Relaxed structures: Y6SiC2I6

In Y6SiC2I6, every Y atom was replaced by Sc or La. Each began in the structure of Y6SiC2I6, and the atoms and the lattice relaxed within its symmetry.

Sc6SiC2I6 (C2/m), relaxed in rev-vdW-DF2 (VASP):
{"group": "C2/m", "cell": {"a": 6.499, "b": 11.255, "c": 10.283, "beta": 102.15}, "sites": [["C", "4g", 0, 0.3333, 0], ["I", "4i", 0.2187, 0, 0.6756], ["I", "8j", 0.2282, 0.3365, 0.6751], ["Sc", "4i", 0.0969, 0.5, 0.8759], ["Sc", "8j", 0.1394, 0.181, 0.8758], ["Si", "2a", 0, 0, 0]]}

La6SiC2I6 (C2/m), relaxed in rev-vdW-DF2 (VASP):
{"group": "C2/m", "cell": {"a": 7.273, "b": 12.595, "c": 11.059, "beta": 102.64}, "sites": [["C", "4g", 0, 0.3333, 0], ["I", "4i", 0.2066, 0, 0.6575], ["I", "8j", 0.225, 0.3395, 0.6561], ["La", "4i", 0.095, 0.5, 0.8609], ["La", "8j", 0.1329, 0.1797, 0.8609], ["Si", "2a", 0, 0, 0]]}

La6SiC2I6 (C2/m), held on the lattice of Y6SiC2I6, relaxed in r2SCAN+D3(BJ) (VASP):
{"group": "C2/m", "cell": {"a": 6.882, "b": 11.919, "c": 10.756, "beta": 102.31}, "sites": [["C", "4g", 0, 0.3333, 0], ["I", "4i", 0.2018, 0, 0.6438], ["I", "8j", 0.2195, 0.3394, 0.6407], ["La", "4i", 0.0911, 0.5, 0.8553], ["La", "8j", 0.1319, 0.181, 0.8551], ["Si", "2a", 0, 0, 0]]}

La6SiC2I6 (C2/m), held on the lattice of Y6SiC2I6, relaxed in rev-vdW-DF2 (VASP):
{"group": "C2/m", "cell": {"a": 6.856, "b": 11.874, "c": 10.698, "beta": 102.32}, "sites": [["C", "4g", 0, 0.3334, 0], ["I", "4i", 0.2003, 0, 0.6421], ["I", "8j", 0.2191, 0.3397, 0.6385], ["La", "4i", 0.0903, 0.5, 0.8542], ["La", "8j", 0.1317, 0.1814, 0.854], ["Si", "2a", 0, 0, 0]]}
